Relaxed crystal structures

CuPS3 (P42/mnm), relaxed in HSE06:
{"group": "P4_2/mnm", "cell": {"a": 5.445, "c": 14.867}, "sites": [["Cu", "4d", 0, 0.5, 0.25], ["P", "4e", 0, 0, 0.0958], ["S", "8j", 0.2261, 0.2261, 0.1635], ["S", "4g", 0.2023, 0.7977, 0]]}

Mg2P2Se6 (R-3), relaxed in HSE06:
{"group": "R-3", "cell": {"a": 6.415, "c": 22.67}, "sites": [["Mg", "6c", 0, 0, 0.1668], ["P", "6c", 0, 0, 0.4513], ["Se", "18f", 0.3327, 0.9943, 0.0912]]}

Ca2P2Se6 (R-3), relaxed in HSE06:
{"group": "R-3", "cell": {"a": 6.819, "c": 22.504}, "sites": [["Ca", "6c", 0, 0, 0.1838], ["P", "6c", 0, 0, 0.4505], ["Se", "18f", 0.2802, 0.9441, 0.0888]]}

Ca2P2Se6 (P21/c), relaxed in HSE06:
{"group": "P2_1/c", "cell": {"a": 6.917, "b": 7.582, "c": 11.705, "beta": 124.04}, "sites": [["Ca", "4e", 0.215, 0.1147, 0.2526], ["P", "4e", 0.1274, 0.6057, 0.0633], ["Se", "4e", 0.095, 0.1911, 0.9354], ["Se", "4e", 0.2715, 0.7007, 0.9495], ["Se", "4e", 0.3853, 0.0121, 0.7624]]}

Li4P2Se6 (P-31m), relaxed in HSE06:
{"group": "P-31m", "cell": {"a": 6.422, "c": 6.845}, "sites": [["Li", "2c", "1/3", "2/3", 0], ["Li", "2d", "1/3", "2/3", 0.5], ["P", "2e", 0, 0, 0.1665], ["Se", "6k", 0.3311, 0, 0.2426]]}

Mg2P2Se6 (C2/m), relaxed in HSE06:
{"group": "C2/m", "cell": {"a": 6.416, "b": 11.112, "c": 7.811, "beta": 105.18}, "sites": [["Mg", "4g", 0, 0.3332, 0], ["P", "4i", 0.0467, 0, 0.1464], ["Se", "4i", 0.7445, 0, 0.2269], ["Se", "8j", 0.2363, 0.1639, 0.227]]}

Y4(P2Se6)3 (P321), relaxed in HSE06:
{"group": "P321", "cell": {"a": 11.615, "c": 7.815}, "sites": [["Y", "1a", 0, 0, 0], ["Y", "3e", 0.3545, 0, 0], ["P", "6g", 0.6738, 0.0036, 0.1429], ["Se", "6g", 0.7849, 0.2069, 0.2314], ["Se", "6g", 0.4701, 0.8977, 0.2319], ["Se", "6g", 0.768, 0.8835, 0.2176]]}

Mg2P2Se6 (R-3), relaxed in HSEsol:
{"group": "R-3", "cell": {"a": 6.355, "c": 20.805}, "sites": [["Mg", "6c", 0, 0, 0.1674], ["P", "6c", 0, 0, 0.4471], ["Se", "18f", 0.331, 0.9951, 0.0847]]}
